Relaxed point defects in AgInTe2 (I-42d)

Each is one defect in a periodic cell, named by the atoms that it adds and removes. Nearby atoms may have rearranged, and its site needn't be the most stable one. Unless it was free, the lattice is the bulk crystal's, which may come from another functional.

One Te vacancy (Ag16In16Te31), relaxed in r2SCAN+rVV10:
63
Lattice="-12.954 0 0 0 -12.954 0 19.431 19.431 12.7573" pbc="T T T"
In -3.296 -9.711 0.026
In -9.694 -3.218 0.037
In -9.775 -10.255 0.505
Te -8.118 -8.15 1.549
Te -1.624 -7.996 1.502
Te -4.957 -4.858 1.595
Te 1.594 -4.858 1.595
Te -8.118 -1.565 1.64
Te -4.941 1.619 1.595
Te -1.624 -1.719 1.687
In 3.179 0.54 2.685
In 3.26 -6.498 3.153
In -3.239 -6.413 3.192
Ag -6.517 -3.217 3.223
In -3.296 -0.005 3.163
Ag -6.436 3.36 3.209
Ag 0.178 -3.183 3.307
Ag -0.404 3.593 3.493
Te 1.784 -1.318 4.535
Te 4.877 1.698 4.713
Te -1.567 -4.789 4.772
Te 4.814 -4.831 4.794
Te -4.868 -1.649 4.802
Te -1.665 1.591 4.803
Te 1.659 4.808 4.794
Te -4.784 4.86 4.831
Ag 3.168 -3.071 6.235
In 0.062 -0.034 6.333
In 6.422 0.014 6.341
Ag 3.289 3.195 6.4
In 0.014 6.478 6.374
In 6.479 6.494 6.371
Ag -3.216 9.714 6.385
Ag 9.688 3.164 6.462
Te 1.636 8.198 7.898
Te 8.113 1.517 8.048
Te 1.65 1.61 7.973
Te 11.324 4.85 7.968
Te 4.847 4.866 7.979
Te 8.127 8.106 7.973
Te 4.846 11.314 7.979
Te 11.323 11.355 7.967
Ag 9.766 6.521 9.547
Ag 3.211 6.552 9.485
In 6.491 3.237 9.573
In 12.956 3.221 9.576
In 6.539 9.749 9.614
In 12.899 9.701 9.605
Ag 3.261 12.955 9.562
Ag 9.645 12.786 9.711
Te 14.647 4.855 11.115
Te 4.812 8.124 11.144
Te 14.563 11.365 11.145
Te 8.136 4.908 11.152
Te 11.354 8.018 11.234
Te 4.91 14.505 11.175
Te 11.291 14.546 11.153
Te 8.261 11.033 11.412
Ag 6.073 6.122 12.453
Ag 6.655 12.899 12.639
Ag 12.914 12.932 12.724
Ag 12.995 19.309 12.738
In 16.192 16.128 12.755
